Relaxed structures from a DFT study of the gas-phase oxidative addition Rh(Me-amd)(CO)2 + H2 → RhH2(Me-amd)(CO)2; Me-amd: N,N'-dimethylacetamidinate

They can include metastable forms and fragments. Learned potentials proposed many of the starting structures.

A free molecule (6 C, 11 H, 2 N, 2 O and 1 Rh atoms, singlet), relaxed in ωB97X-D3(BJ):
22
pbc="F F F"
Rh -1.617 0.242 0.867
C 1.449 1.769 0.983
H 1.046 2.371 1.81
H 2.376 1.287 1.348
H 1.733 2.469 0.174
N 0.453 0.813 0.567
C 0.665 -0.112 -0.355
C 1.989 -0.283 -1.054
H 1.954 -1.077 -1.811
H 2.284 0.658 -1.543
H 2.773 -0.53 -0.321
N -0.413 -0.845 -0.575
C -0.492 -1.935 -1.516
H -1.503 -2.364 -1.476
H 0.219 -2.752 -1.286
H -0.314 -1.615 -2.56
C -2.306 1.484 -0.42
O -2.75 2.221 -1.158
C -1.229 -0.954 2.316
O -1.036 -1.651 3.188
H -2.232 1.183 1.948
H -3.048 -0.379 0.876
